Relaxed surfaces of Sc3SbSi (P4/nmm)

Miller indices refer to the conventional cell with roughly a = 4.0 Å, c = 13.4 Å. A slab's termination, or an adsorbate's site, needn't be the most stable one. Unless it was free, the lattice is the bulk crystal's, which may come from another functional.

A (001) slab (2 Sb, 6 Sc and 2 Si atoms), relaxed in r2SCAN:
10
Lattice="4.0983 0 0 0 4.0983 0 0 0 25.6142" pbc="T T F"
Sb 1.025 1.025 7.368
Sc 3.074 3.074 7.934
Sc 1.025 1.025 10.247
Si 3.074 3.074 10.792
Sc 3.074 1.025 12.807
Sc 1.025 3.074 12.807
Si 1.025 1.025 14.822
Sc 3.074 3.074 15.367
Sc 1.025 1.025 17.68
Sb 3.074 3.074 18.246

A (001) slab with O added as an adsorbate (1 O, 4 Sb, 12 Sc and 4 Si atoms), relaxed in r2SCAN with the first 12 atoms held:
21
Lattice="4.0983 4.0983 0 -4.0983 4.0983 0 0 0 25.6142" pbc="T T F"
Sb 1.025 1.025 6.118
Sb 1.025 5.123 6.118
Sc -1.025 3.074 6.684
Sc 3.074 3.074 6.684
Sc 1.025 1.025 8.997
Sc 1.025 5.123 8.997
Si -1.025 3.074 9.542
Si 3.074 3.074 9.542
Sc -1.025 1.025 11.557
Sc -3.074 3.074 11.557
Sc 1.025 3.074 11.557
Sc -1.025 5.123 11.557
Si -3.013 5.123 13.56
Si 0.963 5.123 13.56
Sc -1.025 2.975 14.128
Sc 3.073 3.173 14.128
Sc -2.67 5.123 16.448
Sc 0.617 5.123 16.449
Sb -1.026 2.507 17.061
Sb 3.072 3.641 17.061
O -1.026 5.123 17.444

A (001) slab (4 Sb, 12 Sc and 4 Si atoms), relaxed in r2SCAN with the first 12 atoms held:
20
Lattice="4.0983 4.0983 0 -4.0983 4.0983 0 0 0 25.6142" pbc="T T F"
Sb 1.025 1.025 6.118
Sb 1.025 5.123 6.118
Sc -1.025 3.074 6.684
Sc 3.074 3.074 6.684
Sc 1.025 1.025 8.997
Sc 1.025 5.123 8.997
Si -1.025 3.074 9.542
Si 3.074 3.074 9.542
Sc -1.025 1.025 11.557
Sc -3.074 3.074 11.557
Sc 1.025 3.074 11.557
Sc -1.025 5.123 11.557
Si -3.074 5.122 13.573
Si 1.025 5.122 13.573
Sc -1.025 3.068 14.118
Sc -1.025 7.171 14.12
Sc -3.07 5.105 16.428
Sc 1.021 5.105 16.428
Sb -1.025 3.055 16.99
Sb -1.025 7.162 16.996
